Relaxed surfaces of V5P3 (P63/mcm)

Miller indices refer to the conventional cell with roughly a = 6.9 Å, c = 4.8 Å. A slab's termination, or an adsorbate's site, needn't be the most stable one. Unless it was free, the lattice is the bulk crystal's, which may come from another functional.

A (0001) slab (18 P and 30 V atoms, net moment 5.4 μB), relaxed in r2SCAN:
48
Lattice="6.9155 0 0 3.4577 6.0019 0 0 0 28.9196" pbc="T T F"
V 3.339 2.014 7.377
P 8.128 2.344 8.192
P 4.732 3.674 8.19
P 7.542 5.97 8.193
V 9.389 4.481 8.647
V 5.939 1.49 8.673
V 4.973 5.996 8.799
V 6.826 3.985 9.488
V 3.379 2.011 9.648
V 5.156 0.012 10.707
V 7.79 1.523 10.918
P 5.546 2.36 10.892
P 8.989 3.666 10.878
V 4.325 4.474 10.868
P 6.16 5.995 10.9
V 6.91 3.998 12.015
V 3.453 2.01 12.11
V 6.012 1.527 13.234
V 5.233 5.995 13.231
P 4.25 0.001 13.28
P 8.242 2.31 13.282
P 4.791 3.693 13.278
V 9.489 4.482 13.265
V 6.917 3.999 14.431
V 3.456 2.003 14.489
P 2.665 -0.001 15.639
P 5.583 2.309 15.642
P 2.132 3.692 15.637
V 5.14 0.007 15.689
V 0.884 1.52 15.654
V 4.361 4.474 15.685
V 6.92 3.992 16.809
V 3.463 2.004 16.905
P 4.214 0.007 18.019
P 1.384 2.336 18.041
P 4.827 3.642 18.027
V 2.584 4.478 18.002
V 6.048 1.528 18.052
V 5.217 5.99 18.213
V 6.995 3.99 19.272
V 3.548 2.017 19.432
V 5.4 0.006 20.12
V 4.434 4.512 20.247
V 0.984 1.521 20.272
P 2.832 0.032 20.727
P 5.641 2.328 20.73
P 2.246 3.658 20.728
V 7.034 3.988 21.543

A (0001) slab (18 P and 30 V atoms, net moment 1.2 μB), relaxed in r2SCAN with the first 16 atoms held:
48
Lattice="6.9155 0 0 3.4577 6.0019 0 0 0 27.723" pbc="T T F"
P 2.668 0 12.067
V 5.16 0 12.067
V 7.798 1.536 12.067
P 5.58 2.318 12.067
P 2.123 3.684 12.067
V 4.341 4.466 12.067
V 3.458 2.001 13.263
V 6.915 4.001 13.263
V 1.756 0 14.46
P 4.247 0 14.46
V 6.033 1.536 14.46
P 1.335 2.318 14.46
P 4.793 3.684 14.46
V 2.575 4.466 14.46
V 3.458 2.001 15.656
V 6.915 4.001 15.656
P 2.703 0 7.236
P 5.549 2.355 7.238
P 9.007 3.647 7.238
V 5.28 0 7.565
V 7.715 1.399 7.598
V 4.257 4.603 7.598
V 3.446 2.001 8.357
V 6.904 4.001 8.357
V 1.768 0 9.659
P 4.21 0 9.71
V 6.027 1.546 9.654
P 8.267 2.35 9.721
P 4.81 3.652 9.721
V 2.569 4.456 9.654
V 3.458 2 10.843
V 6.916 4.002 10.843
V 5.165 0 16.813
V 0.879 1.515 16.791
V 4.337 4.487 16.791
P 2.716 0 16.903
P 5.562 2.349 16.897
P 2.105 3.653 16.897
V 3.455 2.009 18.164
V 6.913 3.993 18.164
V 1.704 0 19.072
V 6.036 1.493 19.083
V 9.494 4.508 19.083
P 4.288 0 19.684
P 8.212 2.265 19.659
P 4.755 3.737 19.659
V 3.447 2.009 20.417
V 6.905 3.993 20.417

A (10-12) slab (30 P and 50 V atoms, net moment 6.2 μB), relaxed in r2SCAN:
80
Lattice="6.9155 0 0 0 12.9229 0 0 0 25.1693" pbc="T T F"
P 1.191 4.121 7.242
P 2.267 10.582 7.242
P 4.168 1.962 7.688
P 6.205 8.424 7.688
V 0.069 6.176 7.8
V 3.388 12.638 7.8
V 6.171 3.216 8.238
V 4.202 9.678 8.238
V 1.77 2.157 8.383
V 3.442 4.234 8.427
V 1.688 8.618 8.383
V 0.016 10.696 8.427
P 2.222 6.397 8.757
P 1.236 12.858 8.757
V 5.983 0.85 8.861
V 4.39 7.311 8.861
P 5.499 5.195 9.347
P 4.875 11.656 9.347
V 0.89 4.557 9.804
V 2.568 11.018 9.804
V 3.485 0.759 9.919
V 6.888 7.22 9.919
P 2.719 3.07 10.4
P 0.739 9.532 10.4
V 5.204 3.149 10.544
V 5.169 9.61 10.544
V 0.815 1.677 10.748
V 3.447 5.368 10.688
V 2.642 8.138 10.748
V 0.011 11.829 10.688
P 5.546 0.919 11.259
P 4.827 7.381 11.259
P 1.327 6.144 11.654
P 2.13 12.605 11.654
V 6.043 5.399 11.994
V 4.331 11.86 11.994
V 3.417 1.668 12.244
V 0.041 8.13 12.244
V 1.722 3.989 12.585
P 4.216 3.989 12.585
V 1.736 10.45 12.585
P 6.157 10.45 12.585
V 3.417 6.31 12.925
V 0.041 12.771 12.925
V 6.043 2.579 13.175
V 4.331 9.041 13.175
P 1.327 1.835 13.515
P 2.13 8.296 13.515
P 4.827 0.597 13.91
P 5.546 7.059 13.91
V 0.815 6.301 14.421
V 2.642 12.763 14.421
V 3.447 2.611 14.482
V 0.011 9.072 14.482
V 5.204 4.829 14.626
V 5.169 11.291 14.626
P 2.719 4.908 14.769
P 0.739 11.369 14.769
V 6.888 0.758 15.25
V 3.485 7.219 15.25
V 0.89 3.421 15.366
V 2.568 9.883 15.366
P 5.499 2.783 15.822
P 4.875 9.245 15.822
V 4.39 0.667 16.308
V 5.983 7.128 16.308
P 2.222 1.582 16.412
P 1.236 8.043 16.412
V 3.442 3.744 16.742
V 0.016 10.205 16.742
V 1.77 5.821 16.786
V 1.688 12.283 16.786
V 6.171 4.762 16.932
V 4.202 11.223 16.932
V 0.069 1.802 17.369
V 3.388 8.263 17.369
P 4.168 6.016 17.482
P 6.205 12.477 17.482
P 1.191 3.857 17.928
P 2.267 10.319 17.928

A (10-10) slab (12 P and 20 V atoms, net moment 0.9 μB), relaxed in r2SCAN:
32
Lattice="4.7865 0 0 0 6.9155 0 0 0 25.1978" pbc="T T F"
P 1.197 2.07 7.237
P 3.59 4.846 7.237
V 0 0 7.67
V 2.393 0 7.67
V 3.59 2.6 8.074
V 1.197 4.315 8.074
P 3.59 0.8 9.599
V 1.197 1.691 9.609
V 3.59 5.225 9.609
P 1.197 6.116 9.599
V 3.59 2.576 11.124
V 1.197 4.339 11.124
V 0 0 11.594
V 2.393 0 11.594
P 1.197 2.126 11.923
P 3.59 4.79 11.923
P 3.59 1.332 13.274
P 1.197 5.583 13.274
V 0 3.458 13.604
V 2.393 3.458 13.604
V 1.197 0.882 14.074
V 3.59 6.034 14.074
V 3.59 1.767 15.589
P 1.197 2.658 15.599
P 3.59 4.257 15.599
V 1.197 5.149 15.589
V 1.197 0.857 17.124
V 3.59 6.058 17.124
V 0 3.458 17.528
V 2.393 3.458 17.528
P 3.59 1.388 17.961
P 1.197 5.527 17.961
